Relaxed point defects in ZrO2 (P21/c)

Each is one defect in a periodic cell, named by the atoms that it adds and removes. Nearby atoms may have rearranged, and its site needn't be the most stable one. Unless it was free, the lattice is the bulk crystal's, which may come from another functional.

Bi in place of one Zr atom (BiO48Zr23, charge +1), relaxed in r2SCAN:
72
Lattice="6.0163 -5.2254 -5.2712 6.0163 5.2254 -5.2712 3.4307 0 10.5131" pbc="T T T"
O 8.539 0.874 -7.087
Zr 10.238 -0.236 -6.789
Zr 7.332 -2.817 -6.399
Zr 7.358 2.387 -6.385
O 9.08 -1.756 -6.079
O 10.92 1.272 -5.41
O 6.251 -1.257 -5.161
O 11.41 -1.271 -5.169
O 6.246 3.975 -5.153
O 8.08 -3.45 -4.46
O 8.095 1.754 -4.452
Zr 9.859 -2.389 -4.159
Zr 9.848 2.799 -4.192
Zr 12.078 0.218 -3.768
Zr 6.919 0.22 -3.743
O 8.659 -0.868 -3.469
O 5.344 -3.89 -2.761
O 10.5 1.337 -2.774
O 5.338 1.348 -2.745
O 5.817 -1.346 -2.526
O 10.993 -1.344 -2.541
O 5.842 3.875 -2.53
O 7.683 -4.355 -1.808
O 2.506 0.877 -1.811
O 7.673 0.865 -1.826
O 12.821 0.87 -1.846
Zr 9.413 -0.216 -1.55
Zr 14.539 -0.213 -1.576
Zr 4.241 -0.209 -1.527
Zr 6.485 -2.794 -1.097
Zr 6.505 2.375 -1.096
O 3.061 -1.736 -0.818
O 8.227 -1.74 -0.835
O 8.231 3.483 -0.835
O 4.911 1.265 -0.109
O 10.068 1.27 -0.139
O 5.399 -1.274 0.105
O 10.557 -1.268 0.089
O 7.235 -3.476 0.797
O 7.242 1.737 0.81
O 12.398 1.738 0.79
Zr 8.97 -2.383 1.086
Zr 8.977 2.824 1.089
Zr 6.053 0.216 1.524
Zr 11.213 0.217 1.496
Bi 0.913 0.197 1.556
O 7.782 -0.873 1.802
O 12.946 -0.882 1.803
O 2.702 -0.845 1.808
O 7.792 4.357 1.784
O 9.622 -3.873 2.496
O 4.479 1.349 2.523
O 9.643 1.339 2.494
O 4.95 -1.348 2.741
O 10.12 -1.336 2.718
O 10.111 3.879 2.734
O 6.804 0.869 3.441
Zr 8.541 -0.207 3.713
Zr 3.433 -0.225 3.772
Zr 5.628 -2.839 4.144
Zr 5.627 2.397 4.145
O 7.361 -1.743 4.426
O 7.38 3.469 4.426
O 9.198 -3.954 5.112
O 4.046 1.267 5.147
O 9.206 1.284 5.128
O 4.544 -1.27 5.377
O 6.365 1.741 6.07
Zr 8.092 -2.363 6.337
Zr 8.081 2.805 6.353
Zr 5.184 0.219 6.793
O 6.92 -0.864 7.066

Bi in place of one Zr atom (BiO48Zr23, atomic moments summing to 0.9 μB), loosely relaxed in r2SCAN:
72
Lattice="6.0163 -5.2254 -5.2712 6.0163 5.2254 -5.2712 3.4307 0 10.5131" pbc="T T T"
O 8.517 0.853 -7.076
Zr 10.254 -0.221 -6.8
Zr 7.342 -2.815 -6.395
Zr 7.347 2.394 -6.386
O 9.092 -1.741 -6.105
O 10.926 1.262 -5.382
O 6.259 -1.253 -5.164
O 11.423 -1.264 -5.161
O 6.203 3.903 -5.227
O 8.097 -3.372 -4.469
O 8.085 1.777 -4.442
Zr 9.856 -2.376 -4.172
Zr 9.86 2.8 -4.185
Zr 12.076 0.221 -3.757
Zr 6.92 0.221 -3.749
O 8.677 -0.835 -3.477
O 5.336 1.324 -2.757
O 10.497 1.345 -2.759
O 5.287 -3.84 -2.701
O 5.843 -1.335 -2.529
O 10.989 -1.334 -2.535
O 5.783 3.819 -2.501
O 2.508 0.867 -1.805
O 7.67 0.868 -1.821
O 12.817 0.866 -1.837
O 7.7 -4.349 -1.744
Zr 14.55 -0.214 -1.573
Zr 4.249 -0.217 -1.535
Zr 9.408 -0.212 -1.547
Zr 6.485 -2.81 -1.099
Zr 6.492 2.374 -1.101
O 3.066 -1.744 -0.823
O 8.228 -1.736 -0.836
O 8.231 3.475 -0.841
O 4.91 1.265 -0.116
O 10.067 1.272 -0.133
O 5.403 -1.271 0.101
O 10.553 -1.263 0.094
O 7.223 -3.453 0.827
O 7.237 1.745 0.819
O 12.392 1.752 0.803
Zr 8.972 -2.383 1.084
Zr 8.975 2.828 1.084
Bi 0.941 0.193 1.544
Zr 6.051 0.217 1.527
Zr 11.215 0.222 1.504
O 2.784 -0.854 1.827
O 7.793 -0.859 1.795
O 12.95 -0.86 1.777
O 7.797 4.366 1.78
O 9.637 -3.877 2.477
O 9.632 1.348 2.494
O 4.484 1.357 2.517
O 10.117 -1.338 2.718
O 10.123 3.881 2.709
O 5.01 -1.349 2.752
O 6.806 0.875 3.443
Zr 8.54 -0.21 3.717
Zr 3.436 -0.226 3.769
Zr 5.621 2.402 4.143
Zr 5.639 -2.836 4.151
O 7.356 -1.728 4.432
O 7.338 3.488 4.418
O 9.157 -3.909 5.055
O 4.054 1.271 5.148
O 9.201 1.265 5.127
O 4.543 -1.267 5.371
O 6.369 1.742 6.07
Zr 8.117 -2.38 6.344
Zr 8.087 2.812 6.345
Zr 5.194 0.217 6.787
O 6.932 -0.868 7.063

Bi in place of one Zr atom (BiO96Zr47, charge -1), loosely relaxed in r2SCAN:
144
Lattice="-4.2926 10.4509 -5.2517 -4.2926 -10.4509 -5.2517 -6.8782 0 10.5326" pbc="T T T"
Bi -7.633 0.17 -8.971
O -8.887 -1.459 -7.699
O -6.928 -4.361 -7.062
O -6.885 0.884 -6.922
Zr -10.358 -0.219 -6.758
Zr -8.119 -2.859 -6.339
Zr -8.128 2.392 -6.325
O -6.377 -1.757 -6.075
O -6.383 3.493 -6.058
O -4.615 -9.097 -5.488
O -4.53 -3.951 -5.37
O -4.538 6.451 -5.369
O -9.697 1.251 -5.31
O -4.512 1.27 -5.347
O -9.209 -1.277 -5.106
O -7.363 -3.491 -4.412
O -7.385 1.773 -4.379
O -7.379 6.958 -4.432
Zr -5.63 -2.397 -4.152
Zr -5.655 8.035 -4.16
Zr -5.612 -7.63 -4.15
Zr -10.779 -2.395 -4.131
Zr -5.629 2.83 -4.144
Zr -8.539 -5.021 -3.717
Zr -3.382 -5.005 -3.728
Zr -8.551 0.216 -3.707
Zr -3.39 0.223 -3.723
Zr -8.547 5.435 -3.719
Zr -3.389 5.438 -3.735
O -6.804 -6.103 -3.438
O -11.955 -0.871 -3.419
O -6.812 -0.867 -3.446
O -6.81 4.358 -3.438
O -4.973 6.519 -2.751
O -10.112 -3.887 -2.729
O -4.971 -3.882 -2.743
O -10.128 1.342 -2.703
O -4.979 1.339 -2.737
O -5.085 -9.023 -2.626
O -4.452 -6.548 -2.513
O -9.639 -1.351 -2.487
O -4.494 -1.347 -2.517
O -9.627 3.874 -2.503
O -4.483 3.866 -2.512
O -7.791 -4.372 -1.794
O -2.637 -4.352 -1.805
O -7.801 0.849 -1.778
O -12.953 0.856 -1.774
O -2.653 0.869 -1.817
O -7.792 6.09 -1.795
Zr -6.052 -5.458 -1.524
Zr -11.218 -0.226 -1.492
Zr -6.056 -0.222 -1.52
Zr -6.056 5 -1.523
Zr -8.965 -2.84 -1.094
Zr -3.838 -2.836 -1.108
Zr -8.974 2.385 -1.083
Zr -3.819 2.392 -1.096
Zr -8.969 7.619 -1.087
O -7.232 -6.983 -0.811
O -12.398 -1.75 -0.791
O -7.234 -1.758 -0.82
O -2.169 -1.713 -0.82
O -7.236 3.467 -0.817
O -2.113 3.511 -0.815
O -7.253 8.707 -0.79
O -10.531 -3.977 -0.105
O -5.409 -3.97 -0.109
O -10.546 1.262 -0.084
O -5.399 1.263 -0.111
O -10.543 6.496 -0.093
O -5.399 6.485 -0.104
O -10.057 -6.502 0.129
O -4.916 -6.5 0.123
O -10.052 -1.281 0.132
O -4.926 -1.272 0.119
O -10.04 3.965 0.127
O -4.916 3.954 0.119
O -8.222 -8.705 0.842
O -8.222 -3.48 0.835
O -8.223 1.741 0.84
O -3.078 1.752 0.829
O -13.354 1.894 0.809
O -8.219 6.964 0.841
O -13.384 -3.469 0.853
Zr -6.485 -7.63 1.121
Zr -11.603 -2.429 1.122
Zr -6.486 -2.398 1.111
Zr -11.621 2.849 1.114
Zr -6.486 2.823 1.109
Zr -9.39 -5.018 1.54
Zr -4.248 0.214 1.526
Zr -9.397 5.443 1.549
Zr -9.407 0.21 1.553
O -7.653 -6.086 1.806
O -7.655 -0.863 1.811
O -2.523 -0.862 1.804
O -12.791 4.398 1.817
O -7.66 4.352 1.816
O -12.614 -0.876 1.875
O -10.967 -3.896 2.534
O -5.819 -3.882 2.52
O -5.828 1.344 2.515
O -10.97 6.575 2.536
O -10.965 1.354 2.551
O -5.339 -1.354 2.746
O -5.337 3.872 2.749
O -10.483 9.107 2.727
O -10.493 -6.567 2.755
O -10.396 -1.364 2.792
O -10.483 3.888 2.77
O -8.636 -4.356 3.457
O -3.533 0.837 3.472
O -8.639 0.868 3.469
O -8.642 6.076 3.47
Zr -6.9 -5.439 3.74
Zr -6.907 -0.22 3.738
Zr -6.912 4.997 3.738
Zr -12.075 -5.446 3.756
Zr -12.027 -0.233 3.791
Zr -12.077 4.996 3.754
Zr -9.83 -8.043 4.159
Zr -9.814 -2.843 4.178
Zr -9.828 2.394 4.177
Zr -4.676 2.387 4.16
Zr -9.845 7.614 4.166
O -8.066 -6.953 4.413
O -8.088 3.474 4.448
O -8.078 -1.749 4.454
O -6.248 1.266 5.142
O -11.03 9.049 5.257
O -10.93 -6.472 5.382
O -10.923 -1.271 5.402
O -5.76 -1.267 5.373
O -10.917 3.939 5.395
O -9.075 -3.474 6.102
O -9.069 1.737 6.097
Zr -7.336 -2.391 6.372
Zr -7.341 2.827 6.372
Zr -5.108 0.213 6.789
O -8.534 -0.872 7.079
O -8.527 4.352 7.08
O -6.672 1.338 7.747
Zr -7.787 -0.225 8.993

Bi in place of one Zr atom (BiO48Zr23, charge +1), loosely relaxed in HSE06:
72
Lattice="6.0163 -5.2254 -5.2712 6.0163 5.2254 -5.2712 3.4307 0 10.5131" pbc="T T T"
O 8.544 0.878 -7.096
Zr 10.234 -0.236 -6.788
Zr 7.332 -2.818 -6.398
Zr 7.364 2.385 -6.383
O 9.074 -1.754 -6.067
O 10.928 1.273 -5.415
O 6.242 -1.256 -5.158
O 11.399 -1.273 -5.165
O 6.245 3.984 -5.141
O 8.082 -3.469 -4.468
O 8.101 1.747 -4.461
Zr 9.855 -2.391 -4.159
Zr 9.846 2.799 -4.197
Zr 12.08 0.216 -3.767
Zr 6.922 0.217 -3.74
O 8.653 -0.877 -3.459
O 5.357 -3.895 -2.772
O 10.509 1.337 -2.779
O 5.348 1.349 -2.749
O 5.806 -1.348 -2.52
O 10.983 -1.345 -2.537
O 5.838 3.882 -2.526
O 12.824 0.877 -1.856
O 7.685 -4.353 -1.82
O 2.51 0.884 -1.821
O 7.677 0.87 -1.835
Zr 9.41 -0.216 -1.553
Zr 14.537 -0.21 -1.58
Zr 4.237 -0.208 -1.529
Zr 6.488 -2.793 -1.092
Zr 6.51 2.377 -1.094
O 3.058 -1.733 -0.81
O 8.223 -1.735 -0.825
O 8.228 3.489 -0.826
O 4.92 1.267 -0.115
O 10.076 1.27 -0.142
O 5.391 -1.274 0.109
O 10.549 -1.267 0.094
O 7.24 -3.482 0.789
O 7.247 1.733 0.8
O 12.403 1.733 0.781
Zr 8.969 -2.383 1.082
Zr 8.976 2.826 1.087
Zr 6.055 0.215 1.526
Zr 11.216 0.217 1.499
Bi 0.91 0.196 1.558
O 2.684 -0.855 1.817
O 7.779 -0.878 1.811
O 12.942 -0.889 1.816
O 7.787 4.351 1.794
O 9.631 -3.873 2.491
O 4.488 1.348 2.517
O 9.652 1.34 2.488
O 4.938 -1.348 2.744
O 10.11 -1.335 2.722
O 10.102 3.878 2.741
O 6.81 0.877 3.431
Zr 8.54 -0.205 3.711
Zr 3.434 -0.222 3.773
Zr 5.628 -2.838 4.148
Zr 5.629 2.398 4.149
O 7.355 -1.735 4.433
O 7.378 3.476 4.436
O 9.207 -3.955 5.109
O 4.057 1.27 5.144
O 9.216 1.288 5.124
O 4.536 -1.271 5.383
O 6.37 1.736 6.061
Zr 8.09 -2.361 6.33
Zr 8.08 2.806 6.35
Zr 5.185 0.218 6.794
O 6.916 -0.868 7.075

Bi in place of one Zr atom (BiO48Zr23, atomic moments summing to 0.9 μB), loosely relaxed in HSE06:
72
Lattice="6.0163 -5.2254 -5.2712 6.0163 5.2254 -5.2712 3.4307 0 10.5131" pbc="T T T"
O 8.522 0.86 -7.086
Zr 10.254 -0.221 -6.804
Zr 7.343 -2.811 -6.397
Zr 7.35 2.393 -6.383
O 9.088 -1.735 -6.094
O 10.934 1.262 -5.386
O 6.25 -1.253 -5.159
O 11.413 -1.265 -5.156
O 6.199 3.904 -5.226
O 8.102 -3.385 -4.48
O 8.092 1.768 -4.451
Zr 9.855 -2.374 -4.175
Zr 9.859 2.797 -4.188
Zr 12.078 0.22 -3.755
Zr 6.921 0.221 -3.745
O 8.67 -0.843 -3.465
O 5.343 1.323 -2.76
O 10.506 1.344 -2.764
O 5.298 -3.839 -2.707
O 5.833 -1.335 -2.524
O 10.979 -1.335 -2.53
O 5.775 3.818 -2.494
O 7.706 -4.343 -1.755
O 2.513 0.873 -1.815
O 7.674 0.872 -1.829
O 12.821 0.873 -1.847
Zr 14.547 -0.212 -1.575
Zr 4.247 -0.218 -1.537
Zr 9.406 -0.209 -1.547
Zr 6.484 -2.809 -1.094
Zr 6.494 2.376 -1.1
O 3.063 -1.74 -0.814
O 8.225 -1.732 -0.827
O 8.228 3.481 -0.831
O 4.919 1.265 -0.12
O 10.075 1.274 -0.136
O 5.394 -1.271 0.105
O 10.544 -1.263 0.098
O 7.23 -3.46 0.816
O 7.24 1.74 0.809
O 12.396 1.747 0.793
Zr 8.971 -2.383 1.083
Zr 8.973 2.828 1.081
Bi 0.935 0.188 1.55
Zr 6.055 0.215 1.529
Zr 11.218 0.222 1.504
O 2.776 -0.863 1.839
O 7.789 -0.864 1.804
O 12.945 -0.866 1.788
O 7.792 4.359 1.79
O 9.646 -3.877 2.472
O 9.642 1.349 2.489
O 4.493 1.356 2.512
O 10.108 -1.335 2.721
O 10.114 3.881 2.714
O 4.999 -1.348 2.756
O 6.811 0.881 3.432
Zr 8.538 -0.209 3.714
Zr 3.437 -0.225 3.771
Zr 5.625 2.403 4.147
Zr 5.639 -2.835 4.154
O 7.351 -1.721 4.44
O 7.336 3.492 4.427
O 9.166 -3.903 5.048
O 4.065 1.273 5.144
O 9.21 1.265 5.122
O 4.535 -1.268 5.377
O 6.376 1.737 6.062
Zr 8.113 -2.38 6.34
Zr 8.088 2.815 6.342
Zr 5.195 0.216 6.789
O 6.927 -0.873 7.073

Bi in place of one Zr atom (BiO48Zr23, charge -1), loosely relaxed in HSE06:
72
Lattice="6.0163 -5.2254 -5.2712 6.0163 5.2254 -5.2712 3.4307 0 10.5131" pbc="T T T"
O 8.505 0.837 -7.074
Zr 10.267 -0.218 -6.806
Zr 7.355 -2.821 -6.378
Zr 7.34 2.388 -6.375
O 9.093 -1.723 -6.106
O 10.942 1.242 -5.351
O 6.157 3.825 -5.291
O 6.258 -1.266 -5.15
O 11.424 -1.27 -5.141
O 8.125 -3.345 -4.486
O 8.088 1.767 -4.44
Zr 9.851 -2.373 -4.182
Zr 9.869 2.791 -4.171
Zr 6.923 0.21 -3.742
Zr 12.079 0.212 -3.736
O 8.682 -0.831 -3.46
O 5.345 1.291 -2.764
O 10.502 1.339 -2.742
O 5.24 -3.799 -2.643
O 5.856 -1.337 -2.519
O 10.973 -1.34 -2.518
O 5.715 3.759 -2.461
O 2.52 0.859 -1.808
O 7.673 0.865 -1.816
O 12.818 0.857 -1.832
O 7.722 -4.346 -1.688
Zr 14.557 -0.227 -1.562
Zr 4.255 -0.237 -1.54
Zr 9.402 -0.219 -1.536
Zr 6.486 -2.836 -1.087
Zr 6.481 2.363 -1.095
O 3.061 -1.748 -0.803
O 8.226 -1.739 -0.819
O 8.226 3.462 -0.826
O 4.918 1.252 -0.117
O 10.075 1.265 -0.125
O 5.396 -1.28 0.107
O 10.539 -1.269 0.11
O 7.235 1.735 0.825
O 12.392 1.745 0.807
O 7.219 -3.451 0.853
Zr 8.972 -2.398 1.09
Zr 8.97 2.818 1.083
Bi 0.959 0.169 1.549
Zr 6.056 0.201 1.541
Zr 11.22 0.216 1.517
O 7.803 -0.862 1.803
O 12.946 -0.86 1.773
O 7.797 4.353 1.797
O 2.841 -0.892 1.872
O 9.661 -3.892 2.465
O 4.497 1.349 2.513
O 9.633 1.345 2.497
O 10.107 -1.349 2.729
O 10.126 3.874 2.696
O 5.065 -1.362 2.771
O 6.816 0.876 3.44
Zr 8.54 -0.226 3.724
Zr 3.431 -0.237 3.767
Zr 5.653 -2.841 4.164
Zr 5.62 2.395 4.152
O 7.288 3.506 4.433
O 7.349 -1.717 4.455
O 9.133 -3.881 5.011
O 9.208 1.23 5.13
O 4.074 1.266 5.153
O 4.532 -1.274 5.374
O 6.385 1.722 6.065
Zr 8.093 2.81 6.339
Zr 8.132 -2.409 6.354
Zr 5.204 0.205 6.79
O 6.935 -0.892 7.08
